Relaxed point defects in CdGaCuS3 (P-4)

Each is one defect in a periodic cell, named by the atoms that it adds and removes. Nearby atoms may have rearranged, and its site needn't be the most stable one. Unless it was free, the lattice is the bulk crystal's, which may come from another functional.

Cu in place of one S atom (Cd16Cu17Ga16S47, charge -2, atomic moments summing to 0.7 μB), relaxed in r2SCAN:
96
Lattice="10.9294 0 0 0 10.9294 0 0 0 16.6068" pbc="T T T"
Cd 5.516 0.047 0.019
Cd 2.755 2.765 0.05
Cd 2.691 8.207 0.042
Cd 10.914 10.925 0.004
Cd 0.082 5.607 0.132
S 9.42 9.604 1.498
S 1.358 1.368 1.632
S 6.897 1.415 1.611
S 9.599 4.103 1.587
S 6.794 6.848 1.619
S 4.145 9.582 1.603
S 4.138 4.163 1.656
S 1.262 7.091 1.775
Cu 2.92 0.153 2.812
Cu 8.181 5.442 2.812
Cu 2.736 5.659 2.826
Cu 8.227 0.002 2.938
Ga 0.058 2.806 2.89
Ga 5.565 2.796 2.88
Ga 5.473 8.235 2.898
Ga 10.689 8.461 3.156
S 1.393 4.242 4.035
S 4.272 1.468 4.109
S 9.612 1.408 4.167
S 6.899 4.139 4.195
S 9.433 6.712 4.209
S 4.1 6.943 4.21
S 6.828 9.54 4.21
S 1.745 10.081 4.522
Cu 10.477 10.338 4.897
Cu 5.477 0.032 5.423
Ga 2.571 2.643 5.402
Cu 5.411 5.447 5.385
Cu 10.925 5.442 5.385
Ga 8.263 2.765 5.489
Ga 8.077 8.034 5.48
Ga 2.852 8.376 5.586
Cu 1.374 0.772 6.057
S 4.031 4.113 6.637
S 1.418 6.891 6.636
S 6.897 1.375 6.697
S 9.405 9.463 6.683
S 9.744 3.961 6.772
S 6.784 6.692 6.79
S 4.151 9.733 6.909
Cd 0.405 2.178 8.011
Cd 5.388 2.736 8.221
Cd 2.356 0.168 8.347
Cd 8.302 5.323 8.33
Cd 2.703 5.44 8.304
Cd 0.036 8.229 8.258
Cd 8.237 0.048 8.375
Cd 5.473 8.194 8.351
S 1.301 3.976 9.828
S 4.086 1.347 9.911
S 9.613 1.418 9.95
S 6.793 4.047 9.923
S 9.597 6.827 9.914
S 4.088 6.803 9.957
S 1.312 9.469 10.042
S 6.853 9.548 9.97
Ga 2.728 2.742 11.122
Cu 0.023 5.391 11.124
Cu 10.909 0.011 11.219
Ga 8.192 2.703 11.157
Cu 5.468 5.436 11.193
Ga 2.713 8.147 11.208
Ga 8.225 8.167 11.173
Cu 5.448 10.925 11.18
S 9.557 4.082 12.441
S 1.382 1.391 12.459
S 6.814 1.364 12.458
S 4.074 4.085 12.462
S 1.345 6.766 12.463
S 6.844 6.813 12.454
S 9.561 9.534 12.476
S 4.079 9.551 12.454
Ga 2.733 0.012 13.718
Cu 5.451 2.726 13.714
Cu 0.028 2.766 13.714
Ga 2.705 5.433 13.743
Ga 8.215 5.442 13.716
Cu 0.008 8.165 13.718
Cu 5.441 8.165 13.681
Ga 8.182 10.917 13.7
S 9.574 1.338 14.929
S 6.778 9.594 14.932
S 4.084 1.36 15.005
S 6.828 4.117 14.972
S 4.054 6.824 14.981
S 9.568 6.78 14.991
S 1.371 9.586 14.967
S 1.343 4.141 15.054
Cd 8.132 8.179 16.525
Cd 8.253 2.741 16.554
Cd 5.452 5.482 16.59

Cu in place of one Cd atom (Cd15Cu17Ga16S48, charge -1), relaxed in r2SCAN:
96
Lattice="10.9294 0 0 0 10.9294 0 0 0 16.6068" pbc="T T T"
Cu 0.005 0.003 0.004
Cd 2.67 2.664 0.02
Cd 5.465 5.467 0.001
Cd 10.927 5.469 0.003
Cd 8.258 8.27 0.021
S 1.231 1.263 1.51
S 9.7 9.67 1.509
S 6.827 1.368 1.625
S 4.098 4.083 1.611
S 9.573 4.096 1.628
S 1.355 6.836 1.629
S 6.832 6.851 1.611
S 4.101 9.566 1.623
Cu 2.685 0.041 2.809
Ga 0.024 2.683 2.81
Ga 10.907 8.252 2.812
Cu 8.261 10.901 2.81
Ga 5.461 2.728 2.858
Cu 2.734 5.462 2.869
Cu 8.197 5.472 2.868
Ga 5.468 8.208 2.858
S 4.082 1.365 4.127
S 9.566 1.367 4.14
S 1.358 4.072 4.125
S 6.825 4.092 4.143
S 4.106 6.841 4.143
S 9.57 6.862 4.124
S 1.366 9.568 4.138
S 6.851 9.569 4.125
Cu -0.001 5.468 5.345
Cu 0.001 0.001 5.372
Cu 5.467 0 5.353
Ga 2.728 2.731 5.409
Ga 8.206 2.73 5.408
Cu 5.464 5.466 5.374
Ga 2.722 8.204 5.407
Ga 8.2 8.202 5.409
S 1.392 1.346 6.677
S 6.854 1.344 6.663
S 4.074 4.117 6.672
S 9.543 4.129 6.662
S 1.386 6.804 6.662
S 6.857 6.815 6.671
S 4.077 9.588 6.662
S 9.538 9.587 6.676
Cd 2.744 0.002 8.348
Cd 8.188 0 8.349
Cd 0 2.743 8.258
Cd 5.466 2.728 8.257
Cd 2.73 5.465 8.348
Cd 8.201 5.468 8.347
Cd -0.001 8.19 8.257
Cd 5.463 8.203 8.257
S 4.131 1.385 9.948
S 9.584 1.391 9.934
S 6.811 4.077 9.938
S 4.118 6.859 9.94
S 1.343 9.544 9.932
S 6.796 9.548 9.947
S 1.342 4.082 9.952
S 9.586 6.852 9.952
Cu 0 0.003 11.204
Cu 5.464 0.001 11.237
Ga 2.728 2.721 11.201
Ga 8.198 2.731 11.199
Cu 5.464 5.466 11.2
Cu 10.928 5.465 11.23
Ga 2.728 8.205 11.198
Ga 8.198 8.212 11.2
S 1.362 1.37 12.474
S 6.861 1.365 12.487
S 4.088 4.104 12.466
S 9.562 4.081 12.488
S 6.838 6.831 12.465
S 1.364 6.854 12.484
S 4.069 9.567 12.486
S 9.565 9.565 12.471
Cu 5.468 2.735 13.715
Ga 2.726 5.471 13.75
Cu 5.461 8.198 13.717
Ga 8.248 0.023 13.795
Cu 10.886 2.682 13.771
Ga 8.199 5.465 13.751
Cu 0.042 8.255 13.758
Ga 2.68 10.908 13.793
S 4.093 1.353 14.981
S 1.363 4.109 14.982
S 6.847 4.1 15.001
S 4.081 6.832 15.001
S 9.563 6.827 14.981
S 6.835 9.579 14.983
S 9.673 1.221 15.099
S 1.255 9.712 15.097
Cd 5.465 0.003 16.604
Cd 8.271 2.67 16.576
Cd 2.657 8.262 16.575

Cu in place of one Ga atom (Cd16Cu17Ga15S48, charge -2), relaxed in r2SCAN:
96
Lattice="10.9294 0 0 0 10.9294 0 0 0 16.6068" pbc="T T T"
Cd 0.008 0.017 0.025
Cd 5.467 0 0.022
Cd 5.461 5.441 0.025
Cd 0.002 5.457 0.023
Cd 8.199 8.193 0.016
Cd 2.736 2.728 0.052
S 1.337 1.374 1.65
S 6.832 1.369 1.61
S 9.561 4.091 1.609
S 1.36 6.843 1.621
S 6.811 6.836 1.633
S 4.107 9.546 1.62
S 9.582 9.555 1.632
S 4.13 4.088 1.65
Cu 2.763 0.023 2.887
Cu 8.2 0.007 2.875
Ga 5.432 2.656 2.947
Ga 0.033 2.804 2.946
Cu 2.704 5.437 2.892
Cu 8.194 5.454 2.874
Ga 0.011 8.193 2.902
Ga 5.454 8.197 2.904
S 6.833 4.082 4.15
S 1.372 9.562 4.15
S 4.092 1.364 4.172
S 9.564 1.376 4.15
S 1.375 4.094 4.171
S 4.096 6.824 4.152
S 9.559 6.831 4.15
S 6.837 9.557 4.152
Cu 0.011 0.01 5.404
Cu 5.463 0.015 5.351
Cu 2.734 2.727 5.421
Ga 8.198 2.728 5.434
Cu 0.007 5.445 5.351
Cu 5.46 5.446 5.405
Ga 2.735 8.194 5.437
Ga 8.198 8.193 5.43
S 1.374 1.326 6.663
S 6.859 1.335 6.683
S 4.095 4.13 6.663
S 9.539 4.123 6.68
S 1.388 6.802 6.674
S 6.86 6.811 6.675
S 4.083 9.584 6.676
S 9.536 9.577 6.674
Cd 0.049 2.677 8.203
Cd 5.419 2.78 8.204
Cd 0.023 8.2 8.245
Cd 5.445 8.185 8.245
Cd 2.667 0.044 8.294
Cd 8.212 0.018 8.339
Cd 2.803 5.412 8.293
Cd 8.185 5.438 8.338
S 4.126 1.376 9.925
S 1.342 4.083 9.925
S 9.586 6.847 9.928
S 6.809 9.54 9.927
S 9.59 1.396 9.95
S 6.807 4.06 9.951
S 4.116 6.852 9.951
S 1.352 9.533 9.952
Ga 2.733 2.728 11.137
Ga 8.199 2.727 11.177
Cu 0.004 5.461 11.186
Cu 5.465 5.46 11.19
Ga 2.733 8.191 11.18
Ga 8.196 8.193 11.156
Cu 0.001 10.926 11.19
Cu 5.462 10.926 11.186
S 1.375 1.373 12.451
S 6.833 1.362 12.464
S 4.091 4.083 12.45
S 9.563 4.095 12.465
S 1.371 6.825 12.47
S 6.84 6.835 12.454
S 4.096 9.559 12.468
S 9.557 9.55 12.453
Ga 2.735 0.011 13.721
Cu 0.008 2.732 13.713
Cu 5.459 2.727 13.712
Ga 2.733 5.445 13.723
Ga 8.201 5.468 13.722
Cu 0.001 8.197 13.715
Cu 5.465 8.191 13.714
Ga 8.194 10.917 13.72
S 9.561 1.337 14.968
S 4.09 1.351 14.993
S 1.377 4.105 14.994
S 6.834 4.12 14.97
S 4.101 6.794 14.977
S 9.563 6.811 14.986
S 1.367 9.592 14.976
S 6.834 9.574 14.986
Cd 8.198 2.727 16.599
Cd 2.734 8.193 16.595

Cu in place of one Ga atom (Cd16Cu17Ga15S48, charge -1, atomic moments summing to 0.9 μB), relaxed in r2SCAN:
96
Lattice="10.9294 0 0 0 10.9294 0 0 0 16.6068" pbc="T T T"
Cd 0.009 0.013 0.022
Cd 5.469 0 0.016
Cd 2.734 2.728 0.028
Cd 5.46 5.444 0.02
Cd 10.928 5.455 0.013
Cd 2.737 8.19 -0.001
Cd 8.2 8.194 0.008
S 6.821 1.374 1.622
S 9.576 4.086 1.625
S 1.353 6.83 1.639
S 6.815 6.832 1.634
S 4.114 9.548 1.635
S 9.583 9.553 1.636
S 1.345 1.377 1.653
S 4.125 4.078 1.654
Cu 2.758 0.018 2.897
Cu 8.197 0.005 2.871
Ga 0.021 2.772 2.948
Cu 2.707 5.436 2.901
Cu 8.196 5.453 2.87
Ga 0.002 8.195 2.905
Ga 5.465 8.19 2.903
Ga 5.445 2.675 2.953
S 4.096 1.353 4.181
S 9.559 1.363 4.159
S 1.36 4.105 4.185
S 6.837 4.092 4.158
S 4.102 6.824 4.16
S 9.547 6.838 4.153
S 6.848 9.547 4.153
S 1.363 9.562 4.155
Cu 5.467 0.007 5.349
Cu 10.928 0.001 5.422
Cu 2.734 2.738 5.405
Ga 8.197 2.728 5.431
Cu 5.469 5.457 5.424
Cu 10.923 5.452 5.351
Ga 2.732 8.195 5.436
Ga 8.198 8.194 5.445
S 1.373 1.336 6.637
S 6.857 1.334 6.674
S 4.095 4.134 6.652
S 9.533 4.123 6.677
S 1.386 6.807 6.67
S 6.861 6.817 6.685
S 4.082 9.581 6.67
S 9.536 9.573 6.684
Cd 0.046 2.688 8.205
Cd 5.424 2.772 8.204
Cd 2.681 0.049 8.285
Cd 8.204 0.012 8.344
Cd 2.79 5.415 8.291
Cd 8.188 5.447 8.346
Cd 0.019 8.196 8.255
Cd 5.448 8.191 8.255
S 4.126 1.378 9.917
S 9.595 1.396 9.936
S 1.344 4.081 9.92
S 6.802 4.06 9.937
S 4.114 6.846 9.938
S 9.588 6.848 9.931
S 1.357 9.548 9.932
S 6.81 9.54 9.93
Ga 2.734 2.728 11.141
Cu 5.459 -0.001 11.185
Ga 8.198 2.727 11.17
Cu 0.006 5.46 11.185
Cu 5.466 5.462 11.187
Ga 2.734 8.195 11.167
Ga 8.197 8.193 11.163
Cu 0.001 10.925 11.186
S 1.375 1.37 12.45
S 4.094 4.085 12.449
S 6.834 1.363 12.459
S 9.563 4.092 12.457
S 1.373 6.832 12.46
S 6.836 6.832 12.454
S 4.096 9.556 12.461
S 9.561 9.553 12.452
Ga 2.734 0.004 13.719
Cu 0.007 2.731 13.709
Cu 5.461 2.727 13.711
Ga 2.733 5.451 13.716
Ga 8.201 5.464 13.719
Cu 0.002 8.197 13.714
Cu 5.464 8.192 13.714
Ga 8.198 10.921 13.719
S 4.094 1.346 14.988
S 9.565 1.339 14.974
S 1.375 4.11 14.987
S 6.835 4.117 14.976
S 4.098 6.799 14.981
S 9.563 6.811 14.984
S 1.37 9.584 14.986
S 6.835 9.576 14.984
Cd 8.201 2.728 16.603

Cd in place of one S atom (Cd17Cu16Ga16S47, charge +2), relaxed in r2SCAN:
96
Lattice="10.9294 0 0 0 10.9294 0 0 0 16.6068" pbc="T T T"
S 1.336 1.346 1.624
S 6.806 1.362 1.622
S 4.078 4.059 1.643
S 9.521 4.089 1.593
S 1.293 6.801 1.635
S 6.794 6.839 1.608
S 4.097 9.552 1.634
S 9.563 9.565 1.606
Cu 3.046 5.813 2.581
Ga 10.775 2.611 2.764
Cu 8.157 5.451 2.816
Cu 2.722 0.006 2.873
Ga 5.488 2.725 2.892
Ga 5.493 8.23 2.865
Ga 10.903 8.234 2.877
Cu 8.185 10.918 2.862
S 4.129 1.328 4.147
S 9.483 6.871 4.1
S 1.365 9.553 4.149
S 9.531 1.323 4.166
S 6.835 4.101 4.153
Cd 1.377 4.428 4.168
S 4.163 6.855 4.201
S 6.831 9.587 4.155
Cu 0.011 0.003 5.381
Ga 8.17 2.721 5.426
Cu 5.511 5.459 5.432
Ga 2.746 8.231 5.428
Cu 5.477 10.907 5.43
Ga 8.166 8.233 5.457
Ga 2.902 2.597 5.571
Cu 10.594 5.831 5.71
S 1.406 1.316 6.682
S 6.865 1.333 6.687
S 4.138 4.116 6.705
S 9.571 4.08 6.668
S 1.447 6.763 6.664
S 6.872 6.813 6.695
S 4.078 9.58 6.694
S 9.562 9.576 6.672
Cd 0.037 2.709 8.305
Cd 5.523 2.702 8.324
Cd -0.001 8.175 8.271
Cd 5.476 8.19 8.29
Cd 2.766 5.414 8.41
Cd 8.215 5.456 8.368
Cd 2.747 10.896 8.4
Cd 8.218 10.909 8.367
S 4.127 1.379 9.945
S 9.594 1.377 9.94
S 4.129 6.846 9.943
S 9.599 6.837 9.944
S 1.33 9.522 9.936
S 6.814 9.542 9.941
S 1.341 4.07 9.967
S 6.825 4.089 9.953
Ga 2.736 2.715 11.199
Ga 8.209 2.724 11.188
Cu 5.466 5.463 11.205
Cu 10.927 5.459 11.219
Ga 2.726 8.182 11.183
Ga 8.202 8.189 11.18
Cu -0.001 10.914 11.197
Cu 5.466 10.919 11.2
S 6.829 1.367 12.448
S 4.095 9.547 12.446
S 1.369 1.346 12.455
S 4.1 4.089 12.453
S 9.56 4.088 12.462
S 1.368 6.826 12.46
S 6.831 6.834 12.452
S 9.561 9.552 12.455
Cu 0.003 2.718 13.687
Cu 5.458 2.721 13.697
Ga 2.736 5.46 13.708
Ga 8.186 5.46 13.706
Cu 5.461 8.192 13.697
Cu 10.924 8.188 13.696
Ga 2.736 10.909 13.714
Ga 8.188 10.92 13.703
S 4.095 1.336 14.972
S 9.558 1.344 14.96
S 1.367 4.101 14.954
S 6.807 4.118 14.963
S 4.093 6.811 14.971
S 9.552 6.811 14.964
S 1.373 9.55 14.971
S 6.824 9.576 14.967
Cd 8.142 2.697 16.536
Cd 10.898 5.424 16.545
Cd 2.702 2.704 16.559
Cd 5.444 5.453 16.588
Cd 2.738 8.184 16.588
Cd 8.183 8.189 16.567
Cd 5.453 10.909 16.59
Cd 10.916 10.9 16.552

Cd in place of one S atom (Cd17Cu16Ga16S47, charge -2), loosely relaxed in r2SCAN:
96
Lattice="10.9294 0 0 0 10.9294 0 0 0 16.6068" pbc="T T T"
Cd 8.239 2.765 0.046
Cd 5.363 5.377 0.049
Cd 10.912 5.433 0.048
Cd 8.302 8.306 0.05
S 3.918 3.91 1.523
S 6.898 6.762 1.526
S 9.787 9.778 1.523
S 6.799 1.375 1.628
S 1.36 6.858 1.638
S 4.183 9.504 1.629
S 9.553 4.133 1.689
Cd 1.63 1.022 2.055
Cu 8.253 0.006 2.835
Ga 5.416 2.757 2.826
Ga 5.546 8.1 2.816
Ga 0.044 8.303 2.836
Cu 2.741 5.411 2.852
Cu 8.202 5.49 2.896
Ga 0.018 2.713 2.968
Cu 3.22 10.573 3.328
S 6.775 4.124 4.123
S 4.085 6.828 4.124
S 9.575 6.926 4.107
S 6.867 9.548 4.096
S 9.429 1.41 4.256
S 4.153 1.459 4.274
S 1.336 4.237 4.269
S 1.411 9.543 4.26
Cu 5.417 10.811 5.326
Cu 10.892 0.046 5.382
Cu 5.441 5.492 5.364
Cu 10.817 5.552 5.428
Ga 8.212 8.238 5.422
Ga 8.059 2.727 5.468
Ga 2.696 2.85 5.468
Ga 2.697 8.085 5.502
S 6.857 6.827 6.641
S 6.745 1.303 6.714
S 1.383 1.381 6.663
S 9.456 4.135 6.671
S 4.095 4.177 6.727
S 4.061 9.546 6.688
S 9.543 9.612 6.7
S 1.31 6.759 6.801
Cd 10.893 2.764 8.218
Cd 5.484 8.192 8.243
Cd 2.722 0.018 8.309
Cd 8.183 0.039 8.344
Cd 5.427 2.734 8.293
Cd 8.17 5.5 8.342
Cd 10.899 8.234 8.308
Cd 2.708 5.443 8.407
S 4.085 1.382 9.949
S 9.595 1.405 9.929
S 6.805 4.088 9.928
S 4.145 6.851 9.919
S 6.815 9.534 9.918
S 1.353 9.578 9.938
S 1.311 4.046 9.955
S 9.558 6.854 9.952
Ga 2.748 8.203 11.14
Cu 10.913 0.012 11.201
Ga 2.708 2.727 11.206
Ga 8.206 2.753 11.169
Cu 5.47 5.471 11.195
Cu 10.913 5.461 11.187
Ga 8.173 8.195 11.189
Cu 5.469 10.924 11.155
S 6.828 1.373 12.391
S 4.089 4.112 12.438
S 1.384 6.842 12.389
S 4.141 9.526 12.409
S 9.535 9.561 12.438
S 1.362 1.359 12.474
S 9.539 4.118 12.461
S 6.829 6.828 12.469
Cu 10.884 8.138 13.645
Cu 10.912 2.743 13.721
Cu 5.52 2.78 13.653
Ga 2.743 5.513 13.705
Cu 5.472 8.188 13.734
Ga 2.779 10.884 13.665
Ga 8.146 10.923 13.703
Ga 8.186 5.475 13.766
S 4.166 1.337 14.84
S 1.382 9.504 14.834
S 9.473 1.36 14.929
S 1.348 4.207 14.916
S 6.823 4.112 14.995
S 4.098 6.829 15.003
S 9.568 6.825 14.993
S 6.827 9.572 14.998
Cd 0.369 0.349 16.357
Cd 2.35 2.362 16.358
Cd 5.422 0.049 16.592
Cd 2.685 8.253 16.601

Cd in place of one S atom (Cd17Cu16Ga16S47, charge +1, atomic moments summing to 0.6 μB), loosely relaxed in r2SCAN:
96
Lattice="10.9294 0 0 0 10.9294 0 0 0 16.6068" pbc="T T T"
S 9.403 4.094 1.488
S 6.789 1.349 1.613
S 1.298 1.384 1.647
S 4.085 4.056 1.643
S 1.294 6.799 1.628
S 6.78 6.85 1.604
S 4.074 9.557 1.648
S 9.564 9.558 1.607
Cu 3.045 5.808 2.584
Ga 10.747 2.769 2.781
Cu 8.143 5.452 2.815
Cu 2.72 0.045 2.881
Ga 5.48 2.706 2.906
Ga 5.485 8.233 2.872
Ga 10.911 8.232 2.879
Cu 8.183 10.922 2.859
S 9.524 1.344 4.139
S 9.48 6.87 4.092
S 1.367 9.558 4.149
S 4.143 1.339 4.177
S 6.836 4.092 4.153
Cd 1.364 4.385 4.176
S 4.166 6.852 4.205
S 6.83 9.585 4.155
Cu 0.016 0.038 5.372
Ga 8.176 2.705 5.419
Cu 5.527 5.462 5.434
Ga 2.741 8.225 5.426
Ga 8.172 8.237 5.446
Cu 5.479 10.909 5.432
Ga 2.92 2.754 5.544
Cu 10.584 5.824 5.707
S 1.446 1.341 6.664
S 6.884 1.314 6.696
S 9.565 4.075 6.674
S 1.447 6.747 6.661
S 6.891 6.823 6.699
S 4.077 9.568 6.694
S 9.583 9.58 6.656
S 4.262 4.127 6.811
Cd 0.057 2.683 8.271
Cd 0.01 8.168 8.257
Cd 5.471 8.183 8.282
Cd 5.567 2.658 8.368
Cd 2.79 5.398 8.4
Cd 8.212 5.441 8.363
Cd 2.73 10.915 8.369
Cd 8.239 10.896 8.363
S 9.604 1.378 9.938
S 9.603 6.833 9.936
S 1.339 9.515 9.931
S 6.818 9.537 9.937
S 4.119 1.354 9.96
S 1.335 4.066 9.951
S 6.847 4.085 9.98
S 4.129 6.849 9.95
Ga 2.725 2.709 11.183
Ga 8.224 2.716 11.197
Cu 5.462 5.458 11.206
Cu 10.928 5.452 11.213
Ga 2.73 8.182 11.185
Ga 8.203 8.181 11.169
Cu 0.006 10.909 11.189
Cu 5.471 10.905 11.209
S 4.084 4.083 12.442
S 6.832 6.835 12.448
S 9.56 9.545 12.443
S 1.366 1.344 12.456
S 6.84 1.355 12.451
S 9.57 4.083 12.475
S 1.368 6.823 12.458
S 4.091 9.543 12.46
Cu 0.01 2.713 13.706
Cu 5.443 2.707 13.675
Ga 2.73 5.451 13.712
Ga 8.188 5.462 13.705
Cu 0 8.191 13.693
Cu 5.461 8.184 13.706
Ga 2.728 10.908 13.721
Ga 8.192 10.903 13.704
S 6.78 4.125 14.927
S 4.086 1.339 14.973
S 9.558 1.322 14.952
S 1.375 4.098 14.971
S 4.087 6.802 14.975
S 9.552 6.816 14.956
S 1.361 9.56 14.98
S 6.821 9.573 14.972
Cd 8.09 2.661 16.485
Cd 2.688 2.684 16.594
Cd 5.446 5.442 16.596
Cd 10.88 5.413 16.555
Cd 2.729 8.183 16.591
Cd 8.189 8.185 16.574
Cd 0 10.928 16.59
Cd 5.434 10.899 16.596

Cd in place of one S atom (Cd17Cu16Ga16S47, charge -1, atomic moments summing to 0.5 μB), loosely relaxed in r2SCAN:
96
Lattice="10.9294 0 0 0 10.9294 0 0 0 16.6068" pbc="T T T"
Cd 8.242 2.758 0.045
Cd 5.365 5.383 0.039
Cd 10.918 5.429 0.048
Cd 8.3 8.305 0.051
S 3.922 3.922 1.518
S 6.867 6.787 1.547
S 9.783 9.776 1.526
S 6.795 1.376 1.627
S 1.358 6.861 1.635
S 4.202 9.481 1.606
S 9.561 4.122 1.695
Cd 1.631 1.065 2.08
Cu 8.25 0.008 2.832
Ga 5.418 2.763 2.819
Cu 2.733 5.411 2.847
Ga 5.539 8.11 2.848
Ga 0.03 8.291 2.834
Cu 8.193 5.49 2.888
Ga 0.006 2.725 3.009
Cu 3.237 10.529 3.328
S 6.772 4.121 4.124
S 4.088 6.816 4.122
S 9.563 6.922 4.107
S 6.856 9.558 4.098
S 4.108 1.461 4.228
S 1.392 9.549 4.25
S 9.42 1.407 4.26
S 1.331 4.255 4.28
Cu 5.4 10.847 5.313
Cu 10.884 0.051 5.389
Cu 5.444 5.486 5.37
Cu 10.813 5.564 5.437
Ga 8.203 8.233 5.421
Ga 8.054 2.728 5.471
Ga 2.68 2.851 5.468
Ga 2.714 8.104 5.481
S 6.853 6.83 6.643
S 6.728 1.311 6.708
S 1.383 1.378 6.665
S 9.452 4.135 6.671
S 4.09 4.165 6.718
S 4.06 9.55 6.676
S 9.532 9.606 6.692
S 1.337 6.797 6.767
Cd 10.889 2.76 8.22
Cd 5.479 8.194 8.25
Cd 2.725 0.016 8.319
Cd 8.173 0.037 8.337
Cd 5.423 2.736 8.303
Cd 10.903 8.237 8.302
Cd 2.71 5.452 8.389
Cd 8.169 5.497 8.351
S 9.588 1.4 9.92
S 1.311 4.055 9.939
S 6.804 4.087 9.934
S 4.139 6.845 9.916
S 9.566 6.857 9.944
S 6.814 9.54 9.918
S 1.351 9.574 9.94
S 4.089 1.38 9.953
Ga 2.744 8.194 11.142
Cu 10.914 0.014 11.198
Ga 2.708 2.733 11.194
Ga 8.208 2.75 11.169
Cu 5.467 5.47 11.198
Cu 10.911 5.459 11.185
Ga 8.179 8.198 11.184
Cu 5.473 10.928 11.167
S 6.841 1.373 12.407
S 4.083 4.112 12.442
S 1.378 6.833 12.398
S 4.134 9.525 12.406
S 9.539 9.564 12.442
S 1.363 1.365 12.469
S 9.544 4.113 12.461
S 6.833 6.83 12.467
Cu 10.88 8.137 13.648
Ga 8.167 0 13.716
Cu 10.914 2.741 13.719
Cu 5.523 2.785 13.651
Ga 2.732 5.499 13.712
Cu 5.472 8.191 13.726
Ga 2.776 10.885 13.661
Ga 8.188 5.474 13.762
S 4.177 1.327 14.833
S 1.386 9.5 14.837
S 1.353 4.178 14.938
S 9.506 1.358 14.954
S 6.832 4.112 15.003
S 4.101 6.819 14.991
S 9.566 6.818 15.004
S 6.84 9.568 14.994
Cd 0.393 0.319 16.38
Cd 2.412 2.358 16.374
Cd 5.443 0.046 16.577
Cd 2.688 8.228 16.582

Cd in place of one Ga atom (Cd17Cu16Ga15S48, charge -1), loosely relaxed in r2SCAN:
96
Lattice="10.9294 0 0 0 10.9294 0 0 0 16.6068" pbc="T T T"
Cd 0.007 0.009 0.011
Cd 2.734 2.73 0.035
Cd 5.46 5.45 0.011
Cd -0.001 5.461 0.005
Cd 8.198 8.193 0.007
Cd 5.468 10.928 0.005
S 1.333 1.376 1.643
S 6.867 1.361 1.577
S 4.132 4.086 1.644
S 9.529 4.101 1.577
S 6.814 6.828 1.623
S 1.351 6.86 1.592
S 4.118 9.525 1.59
S 9.582 9.559 1.624
Cu 2.73 5.486 2.839
Cu 2.741 10.908 2.829
Cu 8.205 0 2.868
Ga 5.5 2.682 2.871
Ga 10.894 2.779 2.873
Cu 8.191 5.46 2.869
Ga 0.007 8.197 2.881
Ga 5.463 8.19 2.881
S 4.227 1.245 4.043
S 1.245 4.211 4.044
S 9.558 1.373 4.147
S 6.841 4.081 4.147
S 4.098 6.83 4.144
S 9.545 6.849 4.132
S 6.855 9.535 4.132
S 1.373 9.557 4.14
Ga 8.201 2.727 5.438
Cu 5.514 5.5 5.358
Cu 10.882 5.495 5.383
Ga 2.735 8.194 5.432
Ga 8.2 8.192 5.426
Cu 5.523 10.893 5.382
Cu 10.889 10.885 5.357
Cd 2.736 2.727 5.474
S 6.866 1.33 6.686
S 9.535 4.127 6.685
S 1.388 6.8 6.672
S 6.874 6.825 6.679
S 4.086 9.585 6.671
S 9.525 9.562 6.678
S 1.223 1.183 6.818
S 4.248 4.273 6.818
Cd 5.498 2.74 8.285
Cd 10.899 2.714 8.284
Cd 0.014 8.196 8.251
Cd 5.455 8.188 8.251
Cd 8.214 -0.001 8.351
Cd 2.757 5.482 8.371
Cd 8.184 5.454 8.351
Cd 2.713 10.899 8.371
S 4.129 1.372 9.938
S 1.335 4.085 9.937
S 9.588 6.849 9.933
S 6.806 9.54 9.933
S 9.567 1.377 9.983
S 6.826 4.081 9.981
S 4.131 6.875 9.975
S 1.334 9.512 9.976
Ga 2.731 2.728 11.15
Ga 8.196 2.729 11.209
Cu 5.462 5.466 11.211
Cu 10.925 5.466 11.196
Ga 2.732 8.193 11.208
Ga 8.194 8.192 11.163
Cu 0.001 10.921 11.214
Cu 5.469 10.922 11.198
S 1.377 1.374 12.451
S 6.828 1.36 12.475
S 4.087 4.084 12.451
S 9.566 4.097 12.475
S 1.366 6.823 12.474
S 6.838 6.841 12.458
S 9.553 9.544 12.456
S 4.097 9.565 12.474
Ga 2.737 0.016 13.723
Cu 0.014 2.733 13.711
Cu 5.451 2.727 13.71
Ga 2.728 5.444 13.722
Ga 8.2 5.476 13.72
Cu 5.466 8.194 13.714
Cu 10.927 8.195 13.714
Ga 8.192 10.91 13.72
S 9.572 1.33 14.953
S 4.09 1.354 14.993
S 1.377 4.103 14.993
S 6.82 4.128 14.954
S 4.102 6.791 14.966
S 9.56 6.816 14.983
S 1.364 9.595 14.965
S 6.834 9.57 14.984
Cd 8.198 2.731 16.543
Cd 2.733 8.193 16.561
